Relaxed surfaces of ZnSnN2 (I-42d)

Miller indices refer to the conventional cell with roughly a = 4.8 Å, c = 9.4 Å. A slab's termination, or an adsorbate's site, needn't be the most stable one. Unless it was free, the lattice is the bulk crystal's, which may come from another functional.

A (110) slab (16 N, 8 Sn and 8 Zn atoms), relaxed in r2SCAN+rVV10:
32
Lattice="5.8323 0 0 -1.9955 5.4803 0 0 0 26.0135" pbc="T T F"
N 2.932 2.101 7.076
N -0.986 4.756 7.163
Sn 2.804 0.153 7.312
Zn 4.653 2.848 7.378
Zn 1.933 2.717 8.741
N 0.017 2.053 8.812
N 1.919 4.736 8.814
Sn -1.99 5.474 8.812
N 2.912 2.019 10.471
Sn -0.977 2.726 10.51
N -0.999 4.792 10.515
Zn 0.93 5.455 10.514
N -0.004 2.023 12.187
Sn 1.944 2.71 12.16
N 1.926 4.779 12.155
Zn -1.976 5.46 12.17
Zn -0.979 2.72 13.843
N -1.002 4.763 13.827
N 2.924 2.038 13.858
Sn 0.946 5.45 13.853
N -0.001 2.052 15.498
Zn 1.927 2.715 15.499
N 1.914 4.759 15.542
Sn -1.974 5.466 15.503
N 2.917 1.996 17.2
Sn -0.992 2.734 17.202
N -0.98 4.793 17.201
Zn 0.936 5.458 17.272
Zn 5.65 0.108 18.636
Sn 1.806 2.893 18.702
N 0.012 2.016 18.851
N 1.934 4.841 18.937

A (111) slab (56 N, 28 Sn and 28 Zn atoms), relaxed in r2SCAN+rVV10 with the first 44 atoms held:
112
Lattice="10.6624 0 0 4.1975 12.7044 0 0 0 25.3545" pbc="T T F"
Sn 9.613 0.347 10.704
Zn 10.662 3.523 10.704
Sn 11.712 6.699 10.704
Zn 12.761 9.875 10.704
N 5.877 1.567 11.086
N 6.926 4.771 11.111
N 7.976 7.92 11.086
N 9.025 11.123 11.111
Sn 7.472 2.815 11.493
Zn 8.521 5.992 11.493
Sn 9.571 9.168 11.493
Zn 10.62 12.344 11.493
N 2.678 0.863 11.9
N 3.744 4.061 11.876
N 4.777 7.215 11.9
N 5.843 10.413 11.876
Sn 4.282 2.108 12.283
Zn 5.331 5.284 12.283
Sn 6.381 8.46 12.283
Zn 7.43 11.636 12.283
N 10.159 0.18 12.69
N 11.208 3.329 12.665
N 12.257 6.532 12.69
N 13.307 9.681 12.665
Zn 1.092 1.401 13.072
Sn 2.141 4.577 13.072
Zn 3.19 7.753 13.072
Sn 4.24 10.929 13.072
N 8.01 2.624 13.479
N 9.075 5.822 13.454
N 10.108 8.976 13.479
N 11.174 12.174 13.454
Zn 8.564 0.693 13.861
Sn 9.613 3.87 13.861
Zn 10.662 7.046 13.861
Sn 11.712 10.222 13.861
N 5.877 5.09 14.244
N 7.976 11.442 14.244
N 4.828 1.942 14.268
N 6.926 8.294 14.268
Zn 6.423 3.162 14.65
Sn 7.472 6.338 14.65
Zn 8.521 9.514 14.65
Sn 9.571 12.69 14.65
N 12.142 8.171 6.967
N 13.298 11.428 7.065
Sn 3.176 2.686 7.527
Sn 13.517 9.484 7.571
Zn 12.72 6.719 7.904
Zn 4.044 12.191 7.949
N 7.024 1.262 8.027
N 7.962 4.371 7.992
N 9.067 7.649 7.987
N 10.12 10.745 7.972
Zn 10.53 8.862 8.133
Sn 11.617 12.036 8.25
Zn 8.269 2.567 8.494
Sn 9.289 5.771 8.462
N 3.755 0.642 8.706
N 5.863 6.856 8.718
N 4.687 3.567 8.786
N 6.905 10.03 8.828
Zn 7.382 8.151 8.921
Sn 6.245 4.887 9.029
Sn 8.461 11.303 9.001
Zn 5.461 1.705 9.099
N 1.689 2.99 9.359
N 3.705 9.347 9.472
N 2.687 6.116 9.555
N 4.813 12.498 9.592
Sn 2.17 1.099 9.924
Sn 4.333 7.409 9.885
Zn 5.375 10.5 9.885
Zn 3.17 4.202 9.964
N 9.123 2.302 10.332
N 10.152 5.419 10.332
N 11.205 8.644 10.317
N 12.242 11.797 10.31
N 1.641 1.217 15.074
N 2.636 4.356 15.105
N 3.697 7.534 15.052
N 4.742 10.715 15.085
Zn 3.187 2.466 15.213
Sn 6.352 11.941 15.432
Sn 4.29 5.582 15.495
Zn 5.263 8.741 15.456
N 9.088 0.516 15.935
N 10.128 3.719 15.907
Zn 11.627 5.046 15.928
N 11.165 6.911 15.88
N 12.256 10.035 15.891
Zn 13.733 11.32 15.959
Sn 10.662 1.76 16.16
Sn 12.861 8.054 16.44
N 6.894 2.89 16.675
Zn 8.307 4.208 16.692
N 8.003 6.135 16.654
N 9.07 9.256 16.701
Zn 10.526 10.532 16.703
N 10.161 12.493 16.658
N 4.829 5.348 17.429
Sn 9.678 7.256 17.444
N 5.704 8.529 17.446
N 6.861 11.726 17.436
Sn 7.573 1.01 17.482
N 3.476 2.028 17.543
Zn 6.234 6.692 17.49
Sn 7.26 9.72 17.542
Zn 8.472 12.697 17.477
N 2.339 2.096 17.872
N 1.195 2.146 18.108
Sn 5.581 3.625 18.232

A (112) slab (16 N, 8 Sn and 8 Zn atoms), relaxed in r2SCAN+rVV10 with the first 16 atoms held:
32
Lattice="5.8323 0 0 0 6.6899 0 0 0 23.1962" pbc="T T F"
N 3.926 0.013 9.902
N 1.01 1.659 9.902
N 3.941 3.332 9.88
N 1.024 5.03 9.88
Zn 1.995 0 10.576
Zn 4.912 1.672 10.576
Sn 1.995 3.345 10.576
Sn 4.912 5.017 10.576
N 4.938 1.686 12.62
N 2.007 3.358 12.642
N 4.923 5.004 12.642
N 2.022 6.677 12.62
Sn 0.077 0 13.316
Sn 2.993 1.672 13.316
Zn 0.077 3.345 13.316
Zn 2.993 5.017 13.316
N 2.971 1.715 7.259
N 0.055 6.648 7.259
N 5.827 3.405 7.453
N 2.911 4.958 7.453
Sn 3.927 0.004 7.763
Sn 1.011 1.669 7.763
Zn 3.926 3.345 7.759
Zn 1.01 5.017 7.759
N 0.052 0.016 15.409
N 2.968 1.657 15.409
N 0.038 3.387 15.377
N 2.954 4.976 15.377
Zn 1.004 1.729 15.693
Zn 3.92 6.634 15.693
Sn 3.958 3.331 16.312
Sn 1.042 5.031 16.312

A (102) slab (28 N, 14 Sn and 14 Zn atoms), relaxed in r2SCAN+rVV10:
56
Lattice="4.7305 0 0 0 13.4469 0 0 0 24.3909" pbc="T T F"
N 1.254 6.71 7.118
N 1.136 10.027 7.064
N 1.196 13.402 7.102
N 1.256 3.358 7.164
Zn 2.109 8.397 7.326
Sn 2.203 11.646 7.287
Sn 2.235 1.632 7.366
Zn 2.166 5.084 7.385
Sn 0.022 6.753 8.716
Sn 0.025 3.394 8.831
N 3.562 5.047 8.829
N 3.56 8.444 8.794
Zn 0.021 10.068 8.776
N 3.608 11.773 8.814
Zn 0.022 13.413 8.847
N 3.639 1.647 8.851
N 1.235 0.02 10.496
N 1.244 3.37 10.517
Zn 2.38 5.098 10.512
N 1.172 6.729 10.509
Sn 2.386 8.399 10.506
N 1.186 10.098 10.507
Sn 2.407 11.751 10.535
Zn 2.395 1.698 10.556
Sn 0.047 0.019 12.195
N 3.586 1.714 12.195
Sn 0.047 3.41 12.196
N 3.587 5.09 12.172
Zn 0.036 6.779 12.179
N 3.58 8.438 12.195
Zn 0.036 10.096 12.212
N 3.587 11.785 12.219
Zn 2.395 1.731 13.835
N 1.244 0.059 13.874
N 1.235 3.408 13.895
Sn 2.407 5.124 13.856
N 1.186 6.778 13.883
Sn 2.386 8.477 13.885
N 1.172 10.147 13.882
Zn 2.38 11.777 13.879
N 3.639 1.782 15.539
Zn 0.022 3.463 15.544
Sn 0.025 0.034 15.559
N 3.608 5.102 15.576
Zn 0.021 6.807 15.615
N 3.56 8.432 15.597
N 3.562 11.828 15.561
Sn 0.022 10.122 15.675
Sn 2.235 1.796 17.025
Zn 2.166 11.792 17.005
Sn 2.203 5.23 17.104
Zn 2.109 8.479 17.065
N 1.256 0.071 17.227
N 1.196 3.474 17.289
N 1.136 6.849 17.327
N 1.254 10.165 17.272
